Relaxed structures from a DFT study of the Σ21 (111) twist grain boundary in diamond-cubic C

They can include metastable forms and reference structures, such as a clean host or a free molecule. Learned potentials proposed many of the starting structures, and made any amorphous part.

One form of the boundary (C154), relaxed in r2SCAN:
154
Lattice="5.7679 3.3301 0 -5.7679 3.3301 0 -1.5213 -0.2502 22.8856" pbc="T T T"
C -1.097 4.275 0.243
C 0.559 6.183 0.248
C 2.2 1.428 0.258
C -0.278 1.905 0.265
C -2.742 2.374 0.261
C 3.832 3.336 0.256
C 1.37 3.809 0.269
C 2.199 1.427 1.795
C -0.277 1.903 1.814
C -2.741 2.375 1.811
C 3.832 3.336 1.79
C 1.368 3.806 1.824
C -1.098 4.277 1.777
C 0.561 6.186 1.781
C -0.825 5.718 2.24
C 0.836 0.952 2.306
C -1.648 1.423 2.337
C 2.459 2.848 2.331
C -0.013 3.328 2.336
C -2.466 3.808 2.302
C 1.656 5.232 2.337
C -0.823 5.728 3.706
C 0.84 0.948 3.842
C -2.459 3.815 3.833
C -1.646 1.41 3.909
C 2.457 2.836 3.897
C -0.034 3.334 3.91
C 1.655 5.235 3.911
C -0.496 0.439 4.325
C 0.222 4.807 4.318
C -2.149 5.26 4.315
C 1.044 2.349 4.425
C -1.433 2.856 4.421
C -3.796 3.357 4.389
C 2.747 4.227 4.425
C -0.172 5.169 5.72
C -0.28 0.087 5.822
C -1.749 5.273 5.798
C 0.889 2.222 5.992
C -1.64 2.897 6.007
C -3.642 3.435 5.951
C 2.829 4.102 5.979
C 0.921 0.755 6.496
C -2.92 2.147 6.525
C 4.104 3.337 6.457
C -2.357 4.157 6.48
C 1.657 3.374 6.633
C -0.36 2.843 6.662
C 0.353 4.252 6.746
C 4.277 3.403 8.024
C -3.064 2.057 8.088
C -0.576 2.511 8.143
C 1.852 3.022 8.132
C -4.779 3.951 8.061
C -2.296 4.353 8.069
C 0.224 4.799 8.157
C -0.091 6.279 8.537
C -1.704 1.535 8.573
C 0.76 2.035 8.646
C 3.208 2.477 8.573
C -3.386 3.451 8.605
C -0.91 3.909 8.678
C 1.604 4.416 8.685
C -1.712 1.53 10.14
C 3.22 2.482 10.143
C -5.852 2.962 10.125
C 0.759 2.019 10.171
C -3.384 3.447 10.153
C -0.912 3.92 10.186
C 1.594 4.41 10.189
C -0.345 1.057 10.66
C 2.123 1.54 10.674
C -4.48 2.501 10.672
C -2.005 2.96 10.667
C 0.483 3.452 10.685
C 2.963 3.91 10.672
C -1.179 5.351 10.672
C -0.342 1.059 12.213
C -4.484 2.5 12.214
C -2.004 2.958 12.201
C 0.483 3.45 12.218
C 2.959 3.909 12.214
C -3.644 4.87 12.212
C -1.176 5.353 12.225
C -3.116 2 12.696
C -0.61 2.49 12.699
C 1.863 2.963 12.733
C -4.741 3.928 12.743
C -2.281 4.391 12.715
C 0.19 4.88 12.746
C 4.331 3.448 12.76
C -3.125 1.994 14.201
C -0.612 2.501 14.208
C -2.282 4.375 14.24
C -1.431 0.131 14.349
C 1.865 2.959 14.28
C -4.729 3.933 14.312
C 0.183 4.875 14.313
C -1.746 1.611 14.729
C -0.945 3.899 14.742
C 0.775 2.057 14.817
C 3.258 2.459 14.825
C -3.373 3.388 14.754
C 1.543 4.353 14.798
C -5.799 3.007 14.861
C -1.874 2.158 16.14
C -1.162 3.567 16.223
C -3.179 3.036 16.253
C 0.835 2.253 16.406
C -5.625 3.073 16.428
C 1.399 4.263 16.361
C -2.442 5.655 16.389
C -4.35 2.308 16.907
C 2.121 2.975 16.935
C 0.119 3.513 16.878
C -2.41 4.188 16.894
C 0.228 1.137 17.088
C -1.241 6.323 17.064
C -1.35 1.241 17.165
C -4.269 2.183 18.46
C 2.274 3.053 18.497
C -0.089 3.554 18.465
C -2.565 4.062 18.461
C 0.628 1.15 18.571
C -1.743 1.603 18.568
C -1.026 5.971 18.561
C -3.176 1.175 18.975
C -1.488 3.076 18.975
C -3.978 3.575 18.989
C 0.124 5 18.976
C -2.362 5.462 19.044
C 0.938 2.595 19.052
C -0.699 0.682 19.179
C -3.178 1.178 20.549
C -1.508 3.082 20.55
C 0.127 4.987 20.549
C -0.696 0.692 20.646
C 0.945 2.603 20.583
C -3.98 3.562 20.555
C -2.358 5.459 20.579
C -2.082 0.224 21.104
C -0.423 2.133 21.109
C -2.89 2.604 21.062
C -5.353 3.074 21.095
C 1.219 4.035 21.075
C -1.244 4.507 21.071
C -3.721 4.983 21.09
C -2.08 0.227 22.638
C -0.425 2.135 22.643
C -2.892 2.601 22.617
C -5.354 3.074 22.63
C 1.22 4.036 22.625
C -1.243 4.505 22.621
C -3.721 4.982 22.628

One form of the boundary (C168), relaxed in r2SCAN:
168
Lattice="5.7679 3.3301 0 -5.7679 3.3301 0 -3.2963 0.6352 24.9686" pbc="T T T"
C 0.966 5.002 0.25
C -1.515 5.48 0.247
C 0.137 0.711 0.265
C 1.784 2.617 0.252
C -0.687 3.083 0.256
C -3.155 3.565 0.267
C 3.432 4.52 0.262
C 0.139 0.713 1.817
C 1.785 2.617 1.795
C -0.686 3.079 1.793
C -3.156 3.568 1.815
C 3.432 4.521 1.811
C 0.964 4.999 1.779
C -1.516 5.481 1.783
C -0.418 4.512 2.245
C 0.424 2.134 2.334
C -2.056 2.614 2.339
C -4.532 3.091 2.324
C 4.531 3.576 2.335
C 2.055 4.044 2.303
C -2.886 5.008 2.309
C -0.428 4.503 3.713
C 2.043 4.048 3.832
C -2.88 5.014 3.847
C 0.439 2.138 3.912
C -2.054 2.62 3.916
C -4.534 3.073 3.876
C 4.531 3.573 3.908
C 0.649 3.597 4.329
C -1.779 4.092 4.327
C -0.158 5.873 4.317
C -0.914 1.682 4.446
C -3.457 2.107 4.38
C 3.131 3.134 4.401
C -4.191 4.487 4.426
C -0.286 5.343 5.726
C 0.477 3.946 5.828
C -1.563 4.441 5.813
C -3.558 2.002 5.882
C -0.795 1.792 6.005
C 3.032 3.229 5.986
C -3.95 4.387 5.998
C -0.795 3.283 6.479
C 1.818 4.019 6.486
C -2.736 5.176 6.499
C -3.558 3.073 6.603
C -1.562 0.634 6.672
C 0.477 1.129 6.656
C -0.286 6.392 6.759
C -0.914 3.393 8.038
C -3.457 2.968 8.105
C 1.576 3.919 8.059
C -2.637 5.271 8.083
C -1.779 0.983 8.158
C 0.649 1.478 8.156
C -0.158 5.863 8.168
C -2.054 2.454 8.568
C 0.439 2.938 8.572
C 2.888 3.392 8.637
C -1.237 4.832 8.576
C 1.233 5.332 8.609
C -3.724 4.356 8.653
C -6.195 3.902 8.772
C -2.056 2.461 10.144
C 0.424 2.942 10.149
C -1.237 4.828 10.149
C 2.881 3.397 10.175
C -6.185 3.894 10.241
C -3.712 4.361 10.182
C 1.235 5.314 10.162
C -3.157 1.507 10.669
C -0.685 1.999 10.691
C 1.785 2.457 10.687
C -4.804 3.407 10.709
C -2.334 3.881 10.673
C 0.137 4.361 10.668
C -1.515 6.256 10.701
C -3.157 1.51 12.219
C -0.686 1.997 12.228
C 1.783 2.457 12.226
C -4.802 3.406 12.241
C -2.333 3.88 12.222
C 0.134 4.363 12.22
C -1.514 6.256 12.236
C -1.782 1.04 12.732
C -3.43 2.933 12.749
C -0.963 3.415 12.747
C 1.506 3.889 12.728
C -5.08 4.838 12.742
C -2.611 5.299 12.74
C -0.139 5.785 12.75
C -1.781 1.04 14.268
C -3.433 2.934 14.301
C -0.963 3.415 14.296
C 1.508 3.888 14.26
C -5.081 4.838 14.281
C -2.611 5.297 14.277
C -0.139 5.788 14.299
C 2.889 3.401 14.728
C -4.531 1.981 14.807
C -2.059 2.467 14.82
C 0.416 2.935 14.787
C -6.178 3.898 14.794
C -3.721 4.354 14.82
C -1.24 4.835 14.825
C 2.899 3.393 16.196
C 0.428 2.939 16.316
C -6.184 3.904 16.332
C -4.53 1.963 16.36
C -2.059 2.463 16.393
C -3.735 4.358 16.397
C -1.242 4.841 16.401
C -3.138 1.433 16.801
C -3.945 5.817 16.813
C -1.517 6.312 16.811
C -0.659 2.024 16.885
C -4.873 3.376 16.91
C -2.382 3.902 16.93
C 0.161 4.327 16.864
C -3.011 0.903 18.21
C -3.773 6.166 18.312
C -1.734 6.661 18.297
C 0.262 4.222 18.366
C -0.56 2.119 18.47
C -5.114 3.277 18.482
C -2.501 4.012 18.489
C 0.654 2.909 18.97
C -6.328 4.066 18.983
C -2.501 5.503 18.964
C -3.773 3.349 19.14
C 0.262 5.293 19.087
C -3.01 1.952 19.243
C -1.734 2.854 19.156
C 0.895 2.809 20.543
C -2.383 5.613 20.523
C -1.517 3.204 20.642
C -3.945 3.698 20.64
C -6.427 4.161 20.567
C 0.16 5.189 20.589
C -3.138 1.422 20.652
C -0.416 2.282 21.121
C -5.339 3.247 21.136
C -7.828 3.722 21.06
C 1.238 4.222 21.092
C -1.242 4.675 21.053
C -3.735 5.158 21.056
C -2.868 2.792 21.256
C -7.827 3.719 22.634
C 1.235 4.204 22.644
C -1.24 4.682 22.629
C -3.721 5.162 22.635
C -0.41 2.287 22.66
C -2.879 2.783 22.724
C -5.352 3.252 22.666
C -1.781 1.815 23.185
C -4.26 2.296 23.189
C -6.729 2.774 23.158
C -0.14 3.728 23.153
C -2.611 4.217 23.176
C -5.081 4.678 23.174
C -3.435 6.582 23.152
C -1.782 1.816 24.722
C -4.262 2.294 24.719
C -6.728 2.776 24.707
C -0.141 3.731 24.702
C -2.609 4.213 24.713
C -5.08 4.679 24.716
C -3.433 6.584 24.704

One form of the boundary (C154), relaxed in r2SCAN:
154
Lattice="5.7679 3.3301 0 -5.7679 3.3301 0 3.5645 -0.4804 23.0569" pbc="T T T"
C -1.095 4.286 0.245
C 2.198 1.428 0.257
C -0.282 1.905 0.261
C -2.75 2.376 0.256
C 3.843 3.328 0.263
C 1.38 3.808 0.263
C 0.551 6.18 0.254
C 2.198 1.425 1.791
C -0.281 1.906 1.797
C -2.748 2.374 1.797
C 3.84 3.325 1.816
C 1.38 3.811 1.813
C -1.092 4.291 1.776
C 0.55 6.179 1.803
C 0.821 0.944 2.286
C -1.658 1.42 2.319
C 2.462 2.845 2.342
C 0.002 3.353 2.295
C -2.457 3.804 2.272
C 1.655 5.235 2.348
C -0.823 5.71 2.327
C 0.813 0.946 3.792
C -0.009 3.357 3.812
C -2.442 3.806 3.769
C -1.653 1.416 3.86
C 2.444 2.825 3.924
C 1.665 5.248 3.946
C -0.826 5.717 3.904
C 0.99 2.346 4.339
C -1.361 2.858 4.321
C -3.791 3.399 4.338
C 3.58 1.857 4.371
C 5.219 3.818 4.367
C 0.281 4.8 4.446
C 2.75 4.239 4.458
C -3.404 3.761 5.743
C 0.372 2.144 5.757
C -1.049 2.789 5.833
C -0.387 0.778 5.893
C 3.435 1.487 5.88
C 2.82 4.111 6.033
C 0.222 4.888 6.05
C -1.678 1.513 6.523
C -1.051 4.153 6.507
C 2.812 2.625 6.664
C 6.056 3 6.676
C 1.402 4.204 6.725
C 1.25 2.651 6.8
C -4.03 3.398 6.814
C -1.753 1.638 8.097
C -1.004 4.058 8.111
C 0.766 2.217 8.219
C 3.144 2.62 8.188
C 5.663 3.06 8.184
C -3.523 3.552 8.218
C 1.498 4.509 8.239
C -0.377 1.198 8.632
C 4.524 2.147 8.649
C -2.084 3.082 8.608
C 0.389 3.587 8.748
C 2.893 4.038 8.698
C 2.066 1.668 8.764
C 1.217 5.919 8.789
C -0.403 1.193 10.215
C 4.529 2.142 10.222
C -2.066 3.083 10.203
C 2.894 4.045 10.24
C 2.065 1.659 10.269
C 0.386 3.576 10.269
C 1.225 5.93 10.287
C 3.444 1.183 10.74
C 4.267 3.571 10.744
C 0.953 0.71 10.767
C -0.701 2.61 10.751
C 1.782 3.09 10.762
C 0.117 4.997 10.782
C 2.614 5.465 10.755
C 0.95 0.715 12.302
C 3.448 1.183 12.274
C -0.702 2.608 12.313
C 1.783 3.089 12.295
C 4.266 3.569 12.306
C 0.121 4.997 12.317
C 2.611 5.47 12.29
C 2.339 0.25 12.77
C 0.671 2.135 12.817
C 3.179 2.604 12.788
C -0.964 4.038 12.834
C 1.499 4.521 12.787
C 3.967 4.987 12.842
C 5.63 3.097 12.854
C 2.347 0.261 14.268
C 3.175 2.593 14.309
C 1.498 4.512 14.293
C 0.671 2.142 14.359
C 5.648 3.098 14.449
C -0.959 4.033 14.408
C 3.941 4.982 14.425
C 2.066 1.671 14.818
C 7.088 2.628 14.839
C 2.799 3.963 14.838
C 4.569 2.122 14.946
C -2.099 3.12 14.873
C 0.42 3.56 14.869
C 5.318 4.542 14.959
C 7.594 2.781 16.243
C 2.163 1.976 16.332
C 2.315 3.529 16.256
C -2.492 3.179 16.381
C 0.753 3.555 16.393
C 5.242 4.667 16.533
C 4.615 2.027 16.55
C 3.342 1.292 17.007
C 0.744 2.069 17.024
C 4.613 3.391 17.224
C 0.13 4.693 17.177
C 3.951 5.402 17.164
C 6.968 2.419 17.314
C 3.192 4.036 17.3
C 3.283 1.38 18.611
C 0.815 1.941 18.599
C -1.655 2.362 18.69
C 7.355 2.781 18.719
C 4.926 3.322 18.736
C 2.574 3.834 18.718
C -0.016 4.323 18.686
C 1.899 0.931 19.111
C 1.12 3.355 19.133
C 4.39 0.463 19.153
C 3.574 2.823 19.245
C 5.217 4.764 19.197
C 6.006 2.374 19.288
C 2.751 5.234 19.265
C 4.387 0.469 20.73
C 1.909 0.945 20.709
C 1.103 3.335 20.715
C 5.223 4.759 20.738
C 6.021 2.376 20.784
C 3.563 2.827 20.762
C 2.744 5.236 20.771
C 2.184 2.369 21.244
C -0.276 2.855 21.241
C 3.015 0.001 21.254
C 4.657 1.889 21.281
C 6.312 3.806 21.26
C 3.845 4.274 21.26
C 1.366 4.755 21.266
C 3.013 0 22.803
C 4.659 1.894 22.812
C 2.184 2.372 22.794
C -0.279 2.852 22.794
C 6.315 3.804 22.801
C 3.846 4.275 22.796
C 1.367 4.751 22.8
